Relaxed structures from a DFT study of these cases:
- a single Al adatom on graphene
- a 2-atom Al cluster on graphene
- a 3-atom Al cluster on graphene
- a 4-atom Al cluster on graphene
- a 5-atom Al cluster on graphene
- a 6-atom Al cluster on graphene

They can include metastable forms and reference structures, such as a clean host or a free molecule. Learned potentials proposed many of the starting structures, and made any amorphous part.

A slab (AlC50), relaxed in r2SCAN+rVV10:
51
Lattice="12.2745 0 0 6.1372 10.63 0 0 0 18.5" pbc="T T F"
C 2.456 0.001 2.011
C 4.909 0 2.002
C 1.228 0.709 2.009
C 3.679 0.709 2.008
C 6.128 0.705 1.99
C 8.59 0.7 1.961
C 11.053 0.705 1.992
C 1.231 2.126 2.009
C 3.681 2.126 2.009
C 6.131 2.129 1.992
C 8.595 2.136 1.955
C 11.057 2.128 1.991
C 2.453 2.834 2.011
C 4.905 2.836 2.005
C 7.354 2.842 1.979
C 9.828 2.842 1.982
C 12.276 2.835 2.003
C 2.457 4.253 2.011
C 4.91 4.255 2.006
C 7.363 4.259 1.992
C 9.823 4.26 1.994
C 12.277 4.254 2.006
C 3.679 4.96 2.01
C 6.133 4.963 2.002
C 8.59 4.964 1.993
C 11.049 4.962 2.003
C 13.5 4.96 2.01
C 3.685 6.379 2.008
C 6.139 6.38 2.006
C 8.594 6.38 2.004
C 11.048 6.38 2.006
C 13.502 6.379 2.008
C 4.908 7.083 2.007
C 7.362 7.086 2.007
C 9.819 7.087 2.007
C 12.273 7.085 2.007
C 14.728 7.085 2.005
C 4.914 8.502 2.004
C 7.368 8.505 2.009
C 9.821 8.505 2.009
C 12.273 8.502 2.004
C 14.731 8.501 1.996
C 6.137 9.21 2.006
C 8.591 9.212 2.01
C 11.045 9.211 2.005
C 13.498 9.206 1.996
C 15.959 9.206 1.994
C 6.141 10.628 2.005
C 13.495 10.623 1.984
C 15.967 10.622 1.981
Al 8.594 1.468 4.149

A slab (AlC50), relaxed in r2SCAN+rVV10:
51
Lattice="12.2745 0 0 6.1372 10.63 0 0 0 18.5" pbc="T T F"
C 0 0.002 2.004
C 2.455 0.002 2.003
C 4.909 0 2.004
C 7.365 -0.001 2.004
C 9.82 0 2.004
C 1.227 0.709 2.004
C 3.683 0.708 2.004
C 6.137 0.707 2.003
C 8.592 0.707 2.004
C 11.046 0.708 2.004
C 1.227 2.126 2.005
C 3.681 2.125 2.003
C 6.136 2.122 2
C 8.594 2.122 2
C 11.048 2.125 2.004
C 2.454 2.834 2.004
C 4.907 2.832 2
C 7.365 2.824 1.997
C 9.822 2.832 2
C 12.275 2.834 2.004
C 4.9 4.247 1.997
C 7.365 4.242 1.985
C 9.829 4.247 1.997
C 12.276 4.251 2.003
C 14.728 4.251 2.003
C 3.678 4.96 2
C 6.129 4.956 1.985
C 8.601 4.956 1.986
C 11.051 4.96 2
C 13.502 4.962 2.004
C 6.129 6.383 1.986
C 8.601 6.383 1.986
C 11.051 6.379 2
C 13.502 6.377 2.004
C 15.953 6.379 2
C 4.9 7.092 1.997
C 7.365 7.096 1.986
C 9.829 7.092 1.997
C 12.276 7.087 2.004
C 14.728 7.087 2.003
C 7.365 8.515 1.997
C 9.822 8.507 2
C 12.275 8.504 2.004
C 14.729 8.504 2.004
C 17.181 8.507 2
C 6.136 9.216 2
C 8.593 9.216 2
C 11.048 9.214 2.003
C 13.502 9.213 2.005
C 15.956 9.214 2.004
Al 7.356 5.661 4.078

A slab (AlC50), relaxed in r2SCAN+rVV10:
51
Lattice="12.2745 0 0 6.1372 10.63 0 0 0 18.5" pbc="T T F"
C 0.004 0.001 2
C 2.455 -0.001 2.003
C 4.906 0.001 2.001
C 7.356 0.005 1.989
C 9.828 0.005 1.987
C 1.229 0.709 2.002
C 3.681 0.709 2.003
C 6.128 0.714 1.999
C 8.592 0.718 1.987
C 11.056 0.714 1.998
C 1.228 2.127 2.003
C 3.682 2.126 2.004
C 6.135 2.129 2.002
C 8.592 2.137 1.999
C 11.05 2.129 2
C 2.455 2.835 2.004
C 4.909 2.836 2.003
C 7.363 2.839 2.001
C 9.821 2.838 2.001
C 12.276 2.836 2.002
C 2.455 4.252 2.003
C 4.911 4.253 2.004
C 7.365 4.254 2.003
C 9.82 4.254 2.003
C 12.274 4.253 2.003
C 3.683 4.959 2.003
C 6.136 4.96 2.004
C 8.592 4.961 2.004
C 11.048 4.96 2.003
C 13.502 4.959 2.002
C 3.684 6.374 2.001
C 6.139 6.377 2.003
C 8.592 6.378 2.004
C 11.046 6.377 2.002
C 13.501 6.374 2
C 4.912 7.084 2.001
C 7.365 7.086 2.003
C 9.819 7.086 2.003
C 12.272 7.084 2
C 14.729 7.076 1.999
C 4.919 8.499 1.998
C 7.366 8.503 2.002
C 9.818 8.503 2.002
C 12.265 8.499 1.998
C 14.729 8.494 1.988
C 6.141 9.212 2
C 8.592 9.213 2.003
C 11.043 9.212 2
C 13.493 9.208 1.988
C 15.965 9.208 1.987
Al 14.732 9.925 4.08

A slab (AlC50), relaxed in PBEsol:
51
Lattice="12.294 0 0 6.147 10.6469 0 0 0 18.5294" pbc="T T F"
C 0 0.002 2.007
C 2.459 0.002 2.007
C 4.917 0 2.007
C 7.376 -0.001 2.007
C 9.836 0.001 2.007
C 1.229 0.71 2.008
C 3.689 0.709 2.007
C 6.147 0.708 2.006
C 8.606 0.708 2.007
C 11.064 0.709 2.007
C 1.229 2.129 2.008
C 3.687 2.128 2.006
C 6.146 2.126 2.003
C 8.607 2.126 2.003
C 11.066 2.128 2.007
C 2.458 2.839 2.007
C 4.915 2.836 2.003
C 7.376 2.828 2
C 9.838 2.836 2.003
C 12.294 2.839 2.008
C 7.376 4.249 1.989
C 4.908 4.253 2
C 9.844 4.253 2
C 12.296 4.258 2.007
C 14.751 4.258 2.007
C 3.684 4.968 2.003
C 6.139 4.964 1.988
C 8.614 4.964 1.989
C 11.069 4.968 2.003
C 13.523 4.969 2.007
C 6.139 6.393 1.989
C 8.614 6.393 1.989
C 11.069 6.389 2.003
C 13.523 6.387 2.007
C 15.978 6.389 2.003
C 4.908 7.103 2
C 7.377 7.108 1.989
C 9.844 7.103 2.001
C 12.296 7.099 2.007
C 14.751 7.099 2.007
C 7.376 8.528 2.001
C 9.838 8.521 2.003
C 12.295 8.518 2.008
C 14.752 8.518 2.008
C 17.209 8.521 2.003
C 6.146 9.231 2.003
C 8.607 9.231 2.003
C 11.066 9.229 2.007
C 13.523 9.227 2.009
C 15.981 9.228 2.007
Al 7.367 5.67 4.085

A slab (AlC50), relaxed in rev-vdW-DF2:
51
Lattice="12.3195 0 0 6.1598 10.669 0 0 0 18.5679" pbc="T T F"
C 0 0.002 2.013
C 2.464 0.002 2.013
C 4.927 0 2.014
C 9.857 0.001 2.014
C 1.232 0.712 2.014
C 3.697 0.711 2.014
C 6.16 0.709 2.013
C 8.623 0.709 2.013
C 11.087 0.711 2.014
C 1.232 2.134 2.015
C 3.695 2.133 2.013
C 6.159 2.13 2.007
C 8.625 2.13 2.007
C 11.089 2.133 2.013
C 2.464 2.845 2.014
C 4.926 2.842 2.007
C 7.392 2.835 2.002
C 9.858 2.842 2.007
C 12.32 2.845 2.014
C 2.463 4.266 2.013
C 4.919 4.263 2.002
C 7.391 4.259 1.989
C 9.864 4.263 2.001
C 12.321 4.267 2.013
C 3.692 4.979 2.007
C 6.152 4.975 1.987
C 8.631 4.975 1.986
C 11.091 4.978 2.007
C 13.552 4.979 2.014
C 6.152 6.406 1.989
C 8.632 6.406 1.985
C 11.091 6.402 2.007
C 13.551 6.4 2.014
C 16.011 6.402 2.007
C 4.919 7.118 2.003
C 7.392 7.121 1.986
C 9.864 7.118 2.001
C 12.321 7.113 2.013
C 14.782 7.113 2.013
C 7.392 8.545 2.002
C 9.858 8.538 2.007
C 12.32 8.535 2.014
C 14.783 8.536 2.014
C 17.245 8.539 2.007
C 11.089 9.248 2.013
C 13.551 9.246 2.015
C 16.014 9.248 2.013
C 6.158 9.25 2.007
C 8.625 9.25 2.007
C 13.551 10.668 2.014
Al 7.382 5.682 4.118

A slab (Al2C50, net moment 1 μB), relaxed in r2SCAN+rVV10:
52
Lattice="12.2745 0 0 6.1372 10.63 0 0 0 18.5" pbc="T T F"
C 0.003 -0.001 1.967
C 2.456 0.001 1.989
C 4.91 0 2.007
C 1.227 0.707 1.984
C 3.68 0.708 2.003
C 6.133 0.705 2.016
C 8.591 0.698 2.008
C 11.049 0.701 1.973
C 1.231 2.126 1.997
C 3.683 2.126 2.007
C 6.133 2.124 2.027
C 8.592 2.12 2.027
C 11.057 2.122 2.008
C 2.454 2.835 2.003
C 4.904 2.834 2.016
C 7.355 2.829 2.042
C 9.825 2.831 2.027
C 12.279 2.834 2.008
C 2.456 4.252 2.003
C 4.905 4.252 2.008
C 7.359 4.255 2.027
C 9.829 4.257 2.042
C 12.28 4.253 2.016
C 3.68 4.961 1.997
C 6.128 4.965 2.008
C 8.592 4.967 2.027
C 11.051 4.963 2.027
C 13.502 4.961 2.007
C 3.683 6.379 1.983
C 6.135 6.386 1.973
C 8.593 6.388 2.008
C 11.051 6.382 2.016
C 13.504 6.379 2.003
C 4.907 7.088 1.967
C 7.359 7.093 1.973
C 9.822 7.091 2.008
C 12.274 7.086 2.007
C 14.728 7.086 1.989
C 4.912 8.505 1.958
C 7.365 8.508 1.967
C 9.821 8.507 1.997
C 12.275 8.505 2.003
C 14.731 8.504 1.984
C 6.134 9.211 1.958
C 8.591 9.213 1.984
C 11.047 9.212 2.003
C 13.5 9.21 1.998
C 15.956 9.209 1.967
C 13.499 10.626 2.008
C 15.962 10.624 1.973
Al 9.329 2.263 4.404
Al 7.853 4.819 4.405

A slab (Al2C50, net moment 1 μB), relaxed in r2SCAN+rVV10:
52
Lattice="12.2745 0 0 6.1372 10.63 0 0 0 18.5" pbc="T T F"
C 0.002 0 2.022
C 2.456 0.001 2.014
C 4.909 0.001 2.02
C 1.227 0.708 2.023
C 3.679 0.709 2.022
C 6.127 0.708 2.04
C 8.594 0.702 2.049
C 11.051 0.709 2.041
C 1.23 2.126 2.022
C 3.681 2.126 2.023
C 6.13 2.127 2.045
C 11.054 2.127 2.042
C 2.453 2.834 2.014
C 4.905 2.835 2.023
C 7.358 2.842 2.039
C 9.824 2.84 2.044
C 12.275 2.834 2.023
C 2.457 4.251 1.996
C 4.91 4.255 1.994
C 7.365 4.265 1.995
C 9.823 4.262 1.993
C 12.276 4.253 2
C 3.681 4.959 1.983
C 6.132 4.966 1.977
C 8.594 4.97 1.964
C 11.047 4.962 1.982
C 13.5 4.957 1.986
C 3.686 6.377 1.965
C 6.139 6.382 1.966
C 8.594 6.384 1.958
C 11.047 6.38 1.966
C 13.503 6.376 1.967
C 4.908 7.084 1.966
C 7.362 7.089 1.967
C 9.82 7.088 1.965
C 12.273 7.083 1.966
C 14.728 7.08 1.957
C 4.913 8.502 1.98
C 7.367 8.507 1.985
C 9.822 8.506 1.983
C 12.272 8.499 1.979
C 14.733 8.494 1.961
C 6.136 9.211 1.998
C 8.591 9.213 1.995
C 11.045 9.21 1.994
C 13.5 9.201 1.991
C 15.958 9.202 1.99
C 13.499 10.624 2.033
C 15.964 10.624 2.037
C 8.597 2.132 2.053
Al 8.134 2.885 4.422
Al 14.298 10.593 4.423

A slab (Al2C50, net moment 1 μB), relaxed in r2SCAN+rVV10:
52
Lattice="12.2745 0 0 6.1372 10.63 0 0 0 18.5" pbc="T T F"
C 0.004 0 1.963
C 2.458 0 1.985
C 4.912 0.001 2.02
C 7.365 0 2.029
C 9.822 0 1.998
C 1.228 0.705 1.963
C 3.683 0.707 1.998
C 6.136 0.706 2.028
C 8.591 0.706 2.028
C 11.049 0.703 1.978
C 1.235 2.124 1.951
C 3.687 2.126 1.984
C 6.138 2.125 2.026
C 8.589 2.122 2.048
C 11.058 2.119 1.99
C 2.457 2.833 1.961
C 4.908 2.833 1.998
C 7.36 2.827 2.045
C 9.823 2.825 2.039
C 12.284 2.828 1.954
C 12.287 4.248 1.988
C 2.458 4.251 1.961
C 4.906 4.252 1.976
C 7.357 4.253 2.04
C 9.826 4.251 2.044
C 3.68 4.962 1.961
C 6.125 4.965 1.987
C 8.585 4.962 2.045
C 11.055 4.96 2.04
C 13.506 4.96 1.977
C 6.128 6.384 1.955
C 8.589 6.387 2.04
C 11.051 6.385 2.046
C 13.504 6.379 1.998
C 15.954 6.38 1.961
C 4.903 7.089 1.951
C 7.354 7.094 1.991
C 9.822 7.092 2.05
C 12.273 7.087 2.026
C 14.724 7.086 1.984
C 7.363 8.51 1.979
C 9.822 8.507 2.03
C 12.276 8.506 2.029
C 14.729 8.506 1.997
C 17.183 8.508 1.963
C 6.132 9.212 1.964
C 8.59 9.213 1.999
C 11.047 9.213 2.03
C 13.5 9.212 2.019
C 15.953 9.213 1.985
Al 10.479 3.882 4.404
Al 7.938 5.358 4.412

A slab (Al2C50, net moment 1 μB), relaxed in r2SCAN+rVV10:
52
Lattice="12.2745 0 0 6.1372 10.63 0 0 0 18.5" pbc="T T F"
C 7.363 -0.001 1.995
C 9.813 0 2.006
C 12.265 0.002 2.049
C 1.23 0.718 2.049
C 3.687 0.711 2.031
C 6.138 0.709 2
C 8.589 0.71 1.991
C 11.039 0.714 2.015
C 3.683 2.129 2.014
C 6.136 2.126 1.995
C 8.589 2.126 1.978
C 11.042 2.134 1.975
C 13.502 2.136 2.015
C 2.458 2.841 2.006
C 4.91 2.835 2
C 7.363 2.834 1.982
C 9.818 2.836 1.963
C 12.27 2.843 1.975
C 7.363 4.25 1.978
C 4.909 4.251 1.995
C 9.82 4.253 1.954
C 12.274 4.254 1.964
C 14.729 4.256 1.991
C 3.684 4.962 1.995
C 6.137 4.957 1.991
C 8.592 4.958 1.964
C 11.046 4.96 1.955
C 13.504 4.963 1.978
C 3.682 6.378 2
C 6.134 6.372 2.006
C 8.596 6.37 1.976
C 11.049 6.377 1.964
C 13.503 6.379 1.982
C 4.909 7.083 2.014
C 7.365 7.077 2.015
C 9.824 7.079 1.976
C 12.277 7.087 1.978
C 14.73 7.087 1.996
C 7.362 8.495 2.05
C 9.828 8.499 2.015
C 12.278 8.502 1.991
C 14.729 8.504 2
C 17.18 8.501 2.031
C 8.601 9.21 2.049
C 11.054 9.213 2.006
C 13.503 9.213 1.995
C 15.954 9.214 2.014
C 11.05 10.629 2.014
C 2.463 0.005 2.06
C 6.129 9.208 2.061
Al 0.486 0.573 4.43
Al 8.1 8.646 4.433

A slab (Al2C50, net moment 0.8 μB), relaxed in r2SCAN+rVV10:
52
Lattice="12.2745 0 0 6.1372 10.63 0 0 0 18.5" pbc="T T F"
C 0.003 0 1.967
C 2.453 0 1.994
C 4.907 0.009 2.042
C 9.829 0.004 1.976
C 1.23 0.709 1.98
C 3.682 0.711 2.014
C 6.131 0.716 2.041
C 8.601 0.715 2.008
C 11.051 0.711 1.963
C 1.229 2.127 1.987
C 3.682 2.128 2.009
C 6.136 2.128 2.013
C 8.595 2.131 1.984
C 11.05 2.128 1.969
C 2.454 2.835 2
C 4.908 2.836 2.009
C 7.366 2.836 1.994
C 9.822 2.836 1.968
C 12.276 2.836 1.981
C 2.456 4.252 2.006
C 4.909 4.253 1.999
C 7.363 4.25 1.979
C 9.818 4.252 1.966
C 12.275 4.252 1.992
C 3.682 4.96 2.006
C 6.135 4.96 1.986
C 8.591 4.958 1.966
C 11.046 4.959 1.979
C 13.502 4.959 2.011
C 3.683 6.377 2.01
C 6.135 6.377 1.979
C 8.588 6.375 1.962
C 11.04 6.371 1.998
C 13.506 6.374 2.033
C 4.91 7.086 1.991
C 7.362 7.085 1.967
C 9.812 7.08 1.975
C 12.272 7.079 2.048
C 14.731 7.082 2.033
C 4.912 8.504 1.978
C 7.363 8.502 1.967
C 9.81 8.499 2.008
C 14.738 8.502 2.047
C 6.138 9.214 1.966
C 8.587 9.212 1.984
C 15.966 9.215 1.997
C 7.368 0.008 2.06
C 12.272 8.498 2.074
C 11.039 9.213 2.064
C 13.508 9.212 2.073
Al 11.464 8.46 4.495
Al 13.953 9.872 4.511

A slab (Al2C50, net moment 1.2 μB), relaxed in r2SCAN+rVV10:
52
Lattice="12.2745 0 0 6.1372 10.63 0 0 0 18.5" pbc="T T F"
C 0 0 1.996
C 2.453 0.006 2.041
C 7.373 0.006 1.965
C 9.823 0 1.963
C 1.227 0.71 2.018
C 3.677 0.713 2.04
C 6.146 0.716 1.996
C 8.597 0.711 1.955
C 11.05 0.709 1.98
C 1.227 2.127 2.013
C 3.681 2.127 2.017
C 6.14 2.13 1.979
C 8.594 2.128 1.963
C 11.049 2.127 1.988
C 2.454 2.835 2.013
C 4.909 2.835 1.995
C 7.367 2.835 1.964
C 9.821 2.836 1.98
C 12.274 2.835 2.004
C 4.908 4.25 1.983
C 2.454 4.252 2.005
C 7.362 4.252 1.966
C 9.819 4.251 1.994
C 12.275 4.251 2.013
C 3.68 4.959 1.99
C 6.135 4.958 1.968
C 8.59 4.957 1.981
C 11.048 4.959 2.017
C 13.502 4.96 2.013
C 6.132 6.375 1.961
C 8.583 6.372 1.999
C 11.052 6.373 2.041
C 13.503 6.377 2.017
C 15.955 6.377 1.982
C 4.907 7.086 1.967
C 7.356 7.082 1.971
C 12.277 7.08 2.04
C 14.731 7.086 1.995
C 4.908 8.502 1.966
C 7.354 8.5 2.001
C 14.733 8.504 1.979
C 6.133 9.212 1.982
C 13.512 9.217 1.998
C 15.958 9.214 1.963
C 4.913 0.008 2.051
C 9.816 7.079 2.054
C 9.816 8.501 2.064
C 12.283 8.504 2.051
C 8.585 9.213 2.054
C 11.052 9.216 2.064
Al 9.214 8.113 4.494
Al 11.705 9.542 4.494

A slab (Al2C50, net moment 0.9 μB), relaxed in PBEsol:
52
Lattice="12.294 0 0 6.147 10.6469 0 0 0 18.5294" pbc="T T F"
C 4.92 0 2.019
C 9.828 0.001 2.012
C 12.286 0.003 2.038
C 1.231 0.719 2.036
C 3.694 0.713 2.037
C 6.147 0.711 2.005
C 8.604 0.711 1.995
C 11.057 0.716 2.019
C 3.689 2.132 2.02
C 6.146 2.129 2
C 8.603 2.13 1.983
C 11.06 2.138 1.979
C 13.522 2.139 2.017
C 2.462 2.845 2.011
C 4.918 2.839 2.005
C 7.376 2.839 1.986
C 9.833 2.841 1.969
C 12.288 2.847 1.979
C 2.459 4.261 1.996
C 4.916 4.258 1.999
C 7.376 4.257 1.983
C 9.836 4.259 1.96
C 12.294 4.262 1.969
C 3.689 4.969 2
C 6.147 4.966 1.995
C 8.606 4.966 1.969
C 11.064 4.968 1.96
C 13.524 4.971 1.983
C 3.687 6.388 2.005
C 6.144 6.382 2.012
C 8.611 6.38 1.979
C 11.067 6.386 1.969
C 13.524 6.389 1.987
C 4.916 7.096 2.02
C 7.377 7.088 2.018
C 9.839 7.089 1.979
C 12.296 7.098 1.983
C 14.754 7.098 2.001
C 7.375 8.509 2.037
C 9.843 8.512 2.017
C 12.296 8.517 1.995
C 14.752 8.517 2.005
C 17.206 8.514 2.039
C 8.614 9.224 2.037
C 11.071 9.227 2.011
C 13.524 9.228 2
C 15.98 9.227 2.021
C 13.522 10.646 1.999
C 2.465 0.004 2.062
C 6.141 9.224 2.063
Al 0.489 0.575 4.371
Al 8.119 8.65 4.37

A slab (Al2C50, net moment 0.8 μB), relaxed in rev-vdW-DF2:
52
Lattice="12.3195 0 0 6.1598 10.669 0 0 0 18.5679" pbc="T T F"
C 4.93 -0.001 2.027
C 7.391 -0.001 2.008
C 9.85 0.001 2.014
C 12.312 0.004 2.041
C 1.232 0.72 2.041
C 3.699 0.713 2.044
C 6.16 0.711 2.014
C 8.621 0.712 2.001
C 11.08 0.717 2.016
C 3.696 2.136 2.027
C 6.159 2.133 2.009
C 8.621 2.134 1.988
C 11.083 2.142 1.976
C 13.55 2.143 2.015
C 4.928 2.845 2.014
C 7.391 2.844 1.994
C 9.853 2.846 1.97
C 2.466 2.85 2.014
C 12.315 2.853 1.975
C 2.464 4.27 2.001
C 4.927 4.267 2.008
C 7.391 4.265 1.988
C 9.857 4.268 1.962
C 12.319 4.271 1.969
C 3.697 4.979 2.008
C 6.159 4.976 2.001
C 8.623 4.976 1.97
C 11.087 4.978 1.962
C 13.553 4.981 1.988
C 3.696 6.401 2.014
C 6.157 6.396 2.014
C 8.629 6.393 1.975
C 11.09 6.4 1.969
C 13.553 6.402 1.994
C 4.927 7.111 2.026
C 7.393 7.104 2.016
C 9.86 7.104 1.976
C 12.322 7.113 1.988
C 14.785 7.113 2.009
C 7.391 8.526 2.041
C 9.863 8.53 2.016
C 12.322 8.534 2.002
C 14.784 8.535 2.014
C 17.244 8.533 2.044
C 8.631 9.242 2.042
C 11.093 9.246 2.014
C 13.553 9.247 2.008
C 16.013 9.247 2.027
C 2.468 0.003 2.066
C 6.155 9.244 2.065
Al 0.496 0.57 4.45
Al 8.138 8.666 4.453

A slab (Al3C50), relaxed in r2SCAN+rVV10:
53
Lattice="12.2745 0 0 6.1372 10.63 0 0 0 18.5" pbc="T T F"
C 2.453 4.248 1.946
C 12.277 4.25 1.943
C 13.501 4.959 1.932
C 13.504 6.377 1.931
C 12.277 7.087 1.945
C 14.727 7.087 1.941
C 2.459 0.001 2.014
C 4.912 0.003 1.994
C 7.366 0.003 1.99
C 9.82 0.003 1.983
C 12.273 0.003 2.007
C 1.226 0.707 2.006
C 3.683 0.707 1.995
C 6.137 0.71 2.001
C 8.59 0.71 1.995
C 11.044 0.708 1.985
C 1.228 2.123 1.977
C 3.681 2.125 1.984
C 6.136 2.126 2.021
C 8.593 2.126 2.016
C 11.049 2.126 1.975
C 2.452 2.831 1.968
C 4.904 2.831 2.002
C 7.363 2.832 2.045
C 9.821 2.83 1.992
C 12.274 2.831 1.963
C 4.9 4.247 2.01
C 9.831 4.245 2.005
C 3.674 4.956 1.959
C 11.053 4.957 1.958
C 11.058 6.377 1.966
C 15.95 6.376 1.96
C 4.897 7.09 2.009
C 9.831 7.088 2.023
C 9.829 8.511 2.012
C 12.28 8.507 1.964
C 14.729 8.506 1.957
C 17.179 8.512 1.997
C 6.125 9.218 2.035
C 8.603 9.217 2.047
C 11.052 9.215 1.985
C 13.502 9.214 1.967
C 15.951 9.216 1.973
C 7.366 4.248 2.081
C 6.128 4.955 2.079
C 8.599 4.953 2.077
C 6.124 6.383 2.074
C 8.607 6.381 2.084
C 7.363 7.088 2.12
C 7.365 8.513 2.11
Al 8.842 5.649 4.517
Al 5.923 5.663 4.512
Al 7.39 7.9 4.59

A slab (Al3C50), relaxed in r2SCAN+rVV10:
53
Lattice="12.2745 0 0 6.1372 10.63 0 0 0 18.5" pbc="T T F"
C 7.364 0 1.985
C 9.817 0 1.987
C 6.141 0.71 2.01
C 8.589 0.71 1.983
C 11.036 0.709 2.002
C 6.146 2.126 2.024
C 8.592 2.125 1.984
C 11.039 2.126 1.99
C 4.915 2.839 2.05
C 7.366 2.836 1.999
C 9.816 2.835 1.977
C 12.266 2.838 2.018
C 4.915 4.261 2.002
C 7.368 4.255 1.991
C 9.821 4.253 1.975
C 12.273 4.256 1.99
C 14.731 4.26 2.019
C 3.686 4.967 1.99
C 6.138 4.963 1.987
C 8.592 4.961 1.978
C 11.045 4.961 1.972
C 13.499 4.964 1.991
C 3.684 6.38 1.977
C 6.137 6.381 1.983
C 8.594 6.379 1.975
C 11.05 6.378 1.96
C 13.504 6.379 1.972
C 4.911 7.087 1.984
C 7.364 7.087 1.986
C 9.819 7.082 1.962
C 12.274 7.084 1.96
C 14.729 7.086 1.975
C 7.362 8.501 2.011
C 9.825 8.497 1.971
C 12.278 8.502 1.962
C 14.73 8.505 1.978
C 17.183 8.504 1.999
C 6.133 9.206 2.024
C 8.595 9.204 2.02
C 11.05 9.204 1.97
C 13.501 9.211 1.974
C 15.953 9.212 1.99
C 11.053 10.624 2.019
C 18.405 10.628 2.05
C 1.219 0.705 2.075
C 3.688 0.7 2.063
C 3.69 2.131 2.075
C 13.496 2.132 2.059
C 2.453 2.842 2.059
C 8.596 10.621 2.063
Al 3.345 2.699 4.549
Al 0.892 1.273 4.559
Al 9.413 10.611 4.642

A slab (Al3C50, net moment 1 μB), relaxed in r2SCAN+rVV10:
53
Lattice="12.2745 0 0 6.1372 10.63 0 0 0 18.5" pbc="T T F"
C 0 -0.001 2.005
C 2.455 -0.001 2.007
C 4.908 -0.001 1.993
C 9.82 -0.001 1.991
C 1.23 0.709 2.007
C 3.683 0.71 2.001
C 6.137 0.709 1.979
C 8.593 0.709 1.983
C 11.05 0.709 1.996
C 1.227 2.125 2.007
C 3.681 2.126 2.001
C 6.134 2.124 1.984
C 8.592 2.126 1.977
C 11.047 2.125 1.995
C 2.456 2.835 2.007
C 4.91 2.836 1.994
C 7.365 2.835 1.983
C 9.822 2.835 1.988
C 12.276 2.835 2.004
C 4.908 4.253 2
C 7.364 4.253 1.991
C 9.819 4.251 1.995
C 12.273 4.251 2.007
C 14.728 4.252 2.009
C 3.682 4.962 2.007
C 6.138 4.962 1.998
C 8.594 4.962 1.996
C 11.048 4.961 2.004
C 13.502 4.962 2.01
C 3.682 6.378 2.008
C 6.136 6.378 2.005
C 8.591 6.377 2.004
C 11.046 6.377 2.007
C 13.501 6.378 2.009
C 4.911 7.088 2.007
C 7.366 7.087 2.007
C 9.82 7.087 2.007
C 12.275 7.087 2.007
C 14.73 7.087 2.007
C 4.909 8.504 2.005
C 7.364 8.503 2.009
C 9.819 8.503 2.007
C 12.273 8.503 2.001
C 14.728 8.504 2
C 6.139 9.213 2.007
C 8.594 9.213 2.008
C 11.048 9.213 2.001
C 13.502 9.212 1.994
C 15.958 9.213 1.998
C 13.499 10.629 1.984
Al 8.598 0.655 5.285
Al 7.331 2.872 5.295
Al 7.937 1.735 7.433

A slab (Al3C50, net moment 0.2 μB), relaxed in r2SCAN+rVV10:
53
Lattice="12.2745 0 0 6.1372 10.63 0 0 0 18.5" pbc="T T F"
C 2.452 4.249 1.938
C 12.276 4.249 1.941
C 13.501 4.96 1.931
C 13.502 6.376 1.932
C 12.277 7.088 1.944
C 14.727 7.087 1.947
C 2.458 0.002 1.998
C 4.912 0.003 1.973
C 7.366 0.002 1.977
C 9.818 0.002 1.979
C 12.271 0.002 2.001
C 1.227 0.708 1.992
C 3.685 0.709 1.973
C 6.139 0.711 1.982
C 8.591 0.71 1.985
C 11.044 0.709 1.978
C 1.227 2.123 1.962
C 3.68 2.125 1.963
C 6.137 2.126 2.006
C 8.593 2.126 2.007
C 11.049 2.125 1.968
C 2.453 2.832 1.952
C 4.906 2.831 1.986
C 7.365 2.833 2.037
C 9.822 2.832 1.989
C 12.274 2.832 1.955
C 4.898 4.245 2.009
C 9.828 4.246 2.007
C 3.675 4.956 1.961
C 11.053 4.958 1.965
C 11.056 6.377 1.971
C 15.949 6.376 1.975
C 4.898 7.088 2.037
C 9.831 7.091 2.034
C 9.828 8.512 2.006
C 12.278 8.506 1.956
C 14.728 8.505 1.96
C 17.177 8.51 2.013
C 6.126 9.219 2.047
C 8.604 9.219 2.044
C 11.051 9.216 1.971
C 13.502 9.214 1.959
C 15.953 9.215 1.977
C 7.365 4.247 2.088
C 6.128 4.952 2.102
C 8.599 4.952 2.087
C 6.124 6.379 2.114
C 8.608 6.379 2.118
C 7.366 8.515 2.134
C 7.363 7.087 2.172
Al 5.89 5.796 4.557
Al 8.848 5.896 4.568
Al 7.314 8.061 4.595

A slab (Al3C50, net moment 0.1 μB), relaxed in r2SCAN+rVV10:
53
Lattice="12.2745 0 0 6.1372 10.63 0 0 0 18.5" pbc="T T F"
C 0.002 -0.001 1.969
C 2.456 0.002 1.978
C 4.91 0.003 1.973
C 7.364 0.002 1.972
C 1.227 0.707 1.969
C 3.681 0.71 1.975
C 6.138 0.709 1.972
C 8.592 0.708 1.978
C 11.048 0.705 1.968
C 1.229 2.124 1.971
C 3.682 2.127 1.976
C 6.135 2.126 1.983
C 8.589 2.121 2
C 11.051 2.12 1.981
C 2.455 2.834 1.977
C 4.907 2.834 1.981
C 7.361 2.828 2.006
C 9.821 2.827 2.02
C 12.277 2.828 1.984
C 7.356 4.248 2.038
C 12.28 4.247 2.027
C 2.455 4.252 1.984
C 4.907 4.251 1.978
C 3.681 4.962 1.978
C 6.128 4.961 1.993
C 13.507 4.962 2.007
C 3.682 6.377 1.98
C 6.13 6.378 1.994
C 13.509 6.377 2.013
C 4.908 7.088 1.98
C 7.358 7.09 2.027
C 12.282 7.093 2.041
C 14.731 7.088 1.989
C 4.91 8.504 1.979
C 7.363 8.507 2.003
C 9.82 8.513 2.025
C 12.279 8.513 1.992
C 14.731 8.505 1.981
C 6.136 9.213 1.98
C 8.591 9.217 2.001
C 11.05 9.22 1.989
C 13.504 9.215 1.975
C 15.957 9.213 1.976
C 15.958 10.629 1.973
C 9.823 4.241 2.075
C 8.584 4.958 2.085
C 11.054 4.953 2.076
C 8.586 6.383 2.07
C 11.054 6.383 2.085
C 9.818 7.096 2.071
Al 8.316 5.359 4.55
Al 10.832 6.89 4.537
Al 10.75 4.215 4.773
